Relaxed crystal structures

BaW3N6 (P63/m), relaxed in r2SCAN:
{"group": "P6_3/m", "cell": {"a": 5.245, "c": 13.036}, "sites": [["Ba", "2c", "1/3", "2/3", 0.25], ["W", "2b", 0, 0, 0], ["W", "4f", "1/3", "2/3", -0.0241], ["N", "12i", 0.3352, -0.0016, 0.084]]}

Ba6ZnN3 (P63/m), relaxed in r2SCAN:
{"group": "P6_3/m", "cell": {"a": 7.015, "c": 15.633}, "sites": [["Ba", "12i", 0.3344, 0.0052, 0.0946], ["N", "2b", 0, 0, 0], ["N", "4f", "1/3", "2/3", 0.0057], ["Zn", "2c", "1/3", "2/3", 0.25]]}

Ba6N3Te (P63/m), relaxed in r2SCAN:
{"group": "P6_3/m", "cell": {"a": 6.984, "c": 16.514}, "sites": [["Ba", "12i", 0.3325, -0.0023, 0.09], ["N", "2b", 0, 0, 0], ["N", "4f", "1/3", "2/3", -0.0051], ["Te", "2c", "1/3", "2/3", 0.25]]}

Na4Ba3N (P63/m), relaxed in r2SCAN:
{"group": "P6_3/m", "cell": {"a": 10.709, "c": 6.855}, "sites": [["Ba", "6h", 0.1629, 0.9459, 0.25], ["N", "2b", 0, 0, 0], ["Na", "6h", 0.5102, 0.4026, 0.25], ["Na", "2c", "1/3", "2/3", 0.25]]}

Li4Ba3N (P63/m), relaxed in r2SCAN:
{"group": "P6_3/m", "cell": {"a": 9.937, "c": 6.639}, "sites": [["Ba", "6h", 0.1634, 0.9241, 0.25], ["N", "2b", 0, 0, 0], ["Li", "6h", 0.5327, 0.4049, 0.25], ["Li", "2c", "1/3", "2/3", 0.25]]}

Ba6GeN3 (P63/m), relaxed in r2SCAN:
{"group": "P6_3/m", "cell": {"a": 6.981, "c": 15.941}, "sites": [["Ba", "12i", 0.3319, -0.0035, 0.0932], ["N", "2b", 0, 0, 0], ["N", "4f", "1/3", "2/3", -0.0072], ["Ge", "2c", "1/3", "2/3", 0.25]]}

Ba6AsN3 (P63/m), relaxed in r2SCAN:
{"group": "P6_3/m", "cell": {"a": 6.941, "c": 15.978}, "sites": [["Ba", "12i", 0.3296, -0.0107, 0.0932], ["N", "2b", 0, 0, 0], ["N", "4f", "1/3", "2/3", -0.0106], ["As", "2c", "1/3", "2/3", 0.25]]}
